Relaxed structures: I-42d SiO2(110) on C2/c BiVO4(010)

1 cell of SiO2(110) on 1 of BiVO4(010), with [1-1-1] along [001]; the film is strained by +4.7% and −0.9% in the plane and −0.4% along its normal. The learned potential PET-MAD placed the film on the substrate, for up to three pairs of terminations. DFT then relaxed up to 6 Å on each side of the interface, with the rest of the substrate held and the rest of the film rigid, and the same atoms of each slab alone.

The interface (8 Bi, 54 O, 11 Si and 8 V atoms), relaxed in r2SCAN+rVV10:
81
Lattice="5.1104 0 0 0.0016 5.1177 0 0 0 56" pbc="T T F"
O 2.017 1.145 7.335
O 0.517 3.979 7.34
V 1.276 0.001 8.277
Bi 3.841 2.563 8.311
O 5.075 0.831 9.183
O 2.606 4.291 9.164
O 2.585 1.801 10.123
O 5.09 3.321 10.116
V 1.279 2.558 11.018
Bi 3.837 5.117 11.021
O 0.594 1.327 11.964
O 1.96 3.794 11.958
O 3.12 1.288 13.066
O 4.547 3.829 13.066
Bi 1.278 0 13.983
V 3.834 2.559 13.988
O 0 1.835 14.904
O 2.557 3.282 14.904
O 2.556 0.724 15.943
O 0.001 4.394 15.943
V 3.833 0 16.859
Bi 1.278 2.559 16.864
O 4.546 1.271 17.781
O 3.121 3.847 17.781
O 1.991 1.271 18.848
O 0.566 3.847 18.848
V 1.278 0 19.77
Bi 3.834 2.559 19.765
O 0.001 0.724 20.686
O 2.556 4.394 20.686
O 2.555 1.835 21.725
O 0.001 3.282 21.725
Bi 3.833 0 22.646
V 1.278 2.559 22.641
O 0.565 1.288 23.563
O 1.992 3.83 23.563
O 3.096 1.271 24.615
O 4.565 3.806 24.628
Bi 1.292 0.006 25.505
V 3.822 2.548 25.547
O 2.577 3.289 26.449
O 5.041 1.793 26.507
O 2.555 0.707 27.441
O 0.04 4.354 27.568
V 3.872 0.194 28.314
Bi 1.143 2.803 28.652
O 4.502 1.478 29.171
O 3.118 4.213 29.527
O 0.416 3.769 30.427
Si 4.002 3.857 30.907
O 3.365 2.497 31.505
O 3.724 5.03 31.971
Si 3.757 1.384 32.612
O 0.131 1.705 33.163
O 2.691 1.458 33.819
Si 1.173 1.364 34.35
O 0.865 4.989 34.884
O 0.982 2.427 35.55
Si 1.167 3.941 36.075
O 2.682 4.182 36.582
O 0.126 4.18 37.285
Si 3.722 3.94 37.794
O 3.464 2.433 38.318
O 3.471 4.992 38.992
Si 3.722 1.382 39.515
O 0.126 1.623 40.022
O 2.68 1.621 40.726
Si 1.166 1.381 41.234
O 0.91 4.992 41.758
O 0.915 2.433 42.433
Si 1.167 3.941 42.955
O 2.682 4.182 43.462
O 0.129 4.197 44.17
Si 3.723 3.968 44.679
O 3.498 2.482 45.256
O 3.44 5.04 45.849
Si 3.683 1.406 46.437
O 0.062 1.593 47.029
O 2.568 1.596 47.594
Si 1.19 0.817 47.87
O 0.974 4.662 48.655

The strained slab of I-42d SiO2(110) alone (22 O and 11 Si atoms), relaxed in r2SCAN+rVV10:
33
Lattice="5.1104 0 0 0.0016 5.1177 0 0 0 32" pbc="T T F"
O 0.515 4.086 6.914
Si 4.31 3.891 7.63
O 3.515 2.52 7.893
O 3.526 5.029 8.45
Si 3.702 1.4 9.042
O 0.062 1.652 9.656
O 2.625 1.574 10.227
Si 1.142 1.373 10.814
O 0.901 4.987 11.354
O 0.953 2.426 12.024
Si 1.171 3.936 12.549
O 2.686 4.178 13.056
O 0.13 4.176 13.76
Si 3.726 3.936 14.268
O 3.468 2.429 14.792
O 3.475 4.988 15.467
Si 3.726 1.377 15.99
O 0.13 1.619 16.497
O 2.684 1.617 17.2
Si 1.17 1.377 17.709
O 0.913 4.988 18.232
O 0.919 2.429 18.907
Si 1.171 3.936 19.43
O 2.686 4.178 19.937
O 0.133 4.193 20.645
Si 3.727 3.964 21.154
O 3.502 2.477 21.731
O 3.444 5.035 22.324
Si 3.687 1.401 22.911
O 0.066 1.589 23.503
O 2.572 1.591 24.069
Si 1.194 0.813 24.344
O 0.978 4.658 25.129

The interface (8 Bi, 54 O, 11 Si and 8 V atoms), relaxed in r2SCAN+rVV10:
81
Lattice="5.1104 0 0 0.0016 5.1177 0 0 0 56" pbc="T T F"
O 2.406 1.825 7.399
O 0.123 3.327 7.428
V 1.275 2.559 8.354
Bi 3.843 5.098 8.386
O 0.452 1.229 9.24
O 2.111 3.873 9.252
O 3.075 1.259 10.197
O 4.592 3.86 10.198
Bi 1.28 0.001 11.1
V 3.83 2.558 11.096
O 5.068 1.871 12.037
O 2.597 3.245 12.042
O 2.556 0.724 13.128
O 0.001 4.394 13.128
V 3.833 0 14.044
Bi 1.278 2.559 14.049
O 4.546 1.271 14.966
O 3.121 3.847 14.966
O 1.991 1.271 16.034
O 0.566 3.847 16.034
V 1.278 0 16.956
Bi 3.834 2.559 16.951
O 0.001 0.724 17.872
O 2.556 4.394 17.872
O 2.555 1.835 18.911
O 0.001 3.282 18.911
Bi 3.833 0 19.832
V 1.278 2.559 19.827
O 0.565 1.288 20.748
O 1.992 3.83 20.748
O 3.12 1.288 21.816
O 4.547 3.829 21.816
Bi 1.278 0 22.733
V 3.834 2.559 22.738
O 0 1.835 23.654
O 2.557 3.282 23.654
O 2.554 0.744 24.704
O 5.087 4.38 24.677
V 3.839 0.003 25.618
Bi 1.28 2.552 25.585
O 4.601 1.244 26.531
O 3.094 3.894 26.552
O 2.112 1.344 27.583
O 0.533 3.957 27.564
V 1.435 5.059 28.411
Bi 3.723 2.396 28.687
O 2.596 4.233 29.271
O 0.386 0.786 29.629
O 2.765 1.61 30.443
Si 1.262 1.396 30.924
O 0.583 2.825 31.345
O 1.034 0.291 32.081
Si 0.971 3.865 32.547
O 2.421 3.433 33.113
O 4.983 3.713 33.714
Si 3.479 3.79 34.279
O 3.173 0.165 34.818
O 3.315 2.728 35.482
Si 3.486 1.212 36.006
O 5.001 0.971 36.513
O 2.445 0.973 37.217
Si 0.93 1.213 37.725
O 0.673 2.719 38.249
O 0.679 0.161 38.924
Si 0.932 3.771 39.446
O 2.446 3.53 39.954
O 5.001 3.531 40.657
Si 3.486 3.772 41.165
O 3.228 0.161 41.689
O 3.235 2.72 42.364
Si 3.486 1.212 42.887
O 5.001 0.971 43.394
O 2.448 0.956 44.101
Si 0.932 1.185 44.61
O 0.707 2.671 45.188
O 0.648 0.113 45.78
Si 0.893 3.747 46.368
O 2.383 3.56 46.96
O 4.889 3.557 47.525
Si 3.511 4.335 47.801
O 3.292 0.49 48.586
